Relaxed structures from a DFT study of N on O's site in HfZrO4 (Pc); polar orthorhombic phase, Hf and Zr in alternate (001) planes, on the O site with 2 Hf and 1 Zr at a mean 2.11 Å

They can include metastable forms, forms that only their symmetry keeps from distorting, and reference structures, such as a clean host or a free molecule. Many lattices were held, and may come from another functional. Learned potentials proposed many of the starting structures, and made any amorphous part.

A supercell with the defect (24 Hf, 1 N, 95 O and 24 Zr atoms, net moment 1 μB), relaxed in HSE06:
144
Lattice="-5.2731 -10.1022 5.0861 -5.25 5.0511 -10.1482 5.2808 -5.0511 -10.1641" pbc="T T T"
Zr -0.137 -1.178 -17.81
O -1.375 -4.86 -16.481
O -1.393 0.216 -16.494
N -0.709 -2.218 -15.955
Hf -2.429 -6.228 -15.219
Hf 0.231 -3.948 -15.212
Hf -2.454 -1.141 -15.218
O -3.806 -5.226 -13.962
O -1.172 -4.889 -13.952
O -1.181 0.178 -13.971
O -3.829 -0.162 -13.946
O -4.549 -7.921 -13.421
O -1.914 -7.241 -13.426
O -4.548 -2.87 -13.423
O 0.717 -2.884 -13.42
O -1.944 -2.151 -13.373
Zr -2.772 -8.92 -12.681
Zr -0.137 -6.251 -12.67
Zr -5.405 -6.234 -12.678
Zr -2.768 -3.859 -12.676
Zr 2.494 -3.863 -12.686
Zr -0.147 -1.194 -12.691
Zr -2.774 1.191 -12.676
O -4.048 -10.31 -11.405
O -1.405 -9.926 -11.41
O -4.032 -5.233 -11.404
O 1.233 -5.233 -11.407
O -1.4 -4.874 -11.402
O 3.866 -4.869 -11.425
O -4.03 -0.181 -11.401
O -1.395 0.185 -11.41
O -3.344 -7.914 -10.872
O -0.715 -7.255 -10.87
O -5.97 -7.238 -10.862
O -3.343 -2.859 -10.859
O 1.927 -2.857 -10.871
O -5.973 -2.195 -10.862
O -0.707 -2.197 -10.866
O -3.343 2.203 -10.88
Hf 2.82 -6.222 -10.162
Hf -2.444 -11.288 -10.146
Hf -5.079 -8.928 -10.15
Hf 0.192 -8.931 -10.148
Hf -2.445 -6.231 -10.142
Hf -5.073 -3.876 -10.141
Hf 0.19 -3.875 -10.145
Hf -2.439 -1.177 -10.148
Hf -5.07 1.179 -10.143
O -3.823 -10.286 -8.888
O -1.186 -9.929 -8.891
O -3.819 -5.232 -8.884
O 1.442 -5.235 -8.887
O -6.45 -4.872 -8.88
O -1.188 -4.876 -8.885
O 4.066 -4.859 -8.916
O -3.82 -0.18 -8.884
O -6.451 0.181 -8.879
O -1.186 0.179 -8.892
O 3.348 -7.232 -8.361
O 0.709 -2.871 -8.352
O -4.532 2.188 -8.372
O -1.92 -12.282 -8.344
O -4.553 -7.925 -8.347
O 0.715 -7.926 -8.347
O -7.185 -7.23 -8.341
O -1.919 -7.234 -8.345
O -4.555 -2.876 -8.337
O -7.185 -2.177 -8.339
O -1.922 -2.178 -8.345
Zr -0.145 -11.288 -7.61
Zr -2.782 -8.925 -7.61
Zr 2.489 -8.919 -7.617
Zr -5.411 -6.24 -7.604
Zr -0.147 -6.238 -7.607
Zr -8.043 -3.867 -7.599
Zr -2.778 -3.867 -7.603
Zr 2.482 -3.859 -7.615
Zr -5.41 -1.191 -7.607
Zr -0.144 -1.18 -7.614
Zr -2.779 1.183 -7.607
O -4.039 -10.287 -6.332
O 1.235 -10.276 -6.337
O -1.402 -9.919 -6.335
O -9.304 -5.226 -6.323
O -4.039 -5.237 -6.329
O 1.222 -5.225 -6.331
O -6.671 -4.868 -6.324
O -1.407 -4.874 -6.331
O -4.015 -0.215 -6.333
O -1.396 0.182 -6.336
O -0.716 -12.295 -5.798
O -3.346 -7.909 -5.796
O 1.947 -7.896 -5.802
O -5.982 -7.249 -5.79
O -0.705 -7.248 -5.792
O -3.343 -2.867 -5.782
O -8.614 -2.847 -5.789
O 1.913 -2.85 -5.8
O -5.978 -2.194 -5.787
O -0.716 -2.198 -5.802
O -3.338 2.173 -5.777
Hf 0.188 -13.968 -5.077
Hf -2.447 -11.275 -5.071
Hf -5.079 -8.928 -5.069
Hf 0.192 -8.925 -5.069
Hf -7.709 -6.226 -5.061
Hf -2.447 -6.23 -5.068
Hf -5.079 -3.877 -5.064
Hf 0.181 -3.87 -5.067
Hf -2.433 -1.186 -5.071
O -3.826 -10.28 -3.811
O -1.19 -9.92 -3.815
O -9.083 -5.215 -3.81
O -3.826 -5.234 -3.807
O -6.455 -4.877 -3.802
O -1.197 -4.874 -3.81
O -3.807 -0.204 -3.789
O -1.188 0.176 -3.813
O -1.932 -12.272 -3.267
O -4.561 -7.924 -3.268
O -7.192 -7.231 -3.261
O -1.928 -7.23 -3.268
O -4.563 -2.879 -3.262
O 0.706 -2.861 -3.275
O -1.921 -2.187 -3.271
Zr -2.788 -8.916 -2.528
Zr -5.421 -6.24 -2.523
Zr -0.155 -6.235 -2.528
Zr -2.786 -3.868 -2.53
Zr -0.152 -1.181 -2.53
O -4.043 -10.283 -1.254
O -1.413 -9.915 -1.256
O -1.415 -4.87 -1.254
O -4.049 -5.232 -1.249
O -3.357 -7.903 -0.718
O -5.989 -7.25 -0.71
O -3.362 -2.852 -0.717
O -0.726 -2.193 -0.716
Hf -2.454 -11.278 0.008
Hf -5.086 -8.927 0.012
Hf -2.455 -6.228 0.008
O -3.831 -10.277 1.269
O -3.833 -5.232 1.27
O -4.567 -7.921 1.812
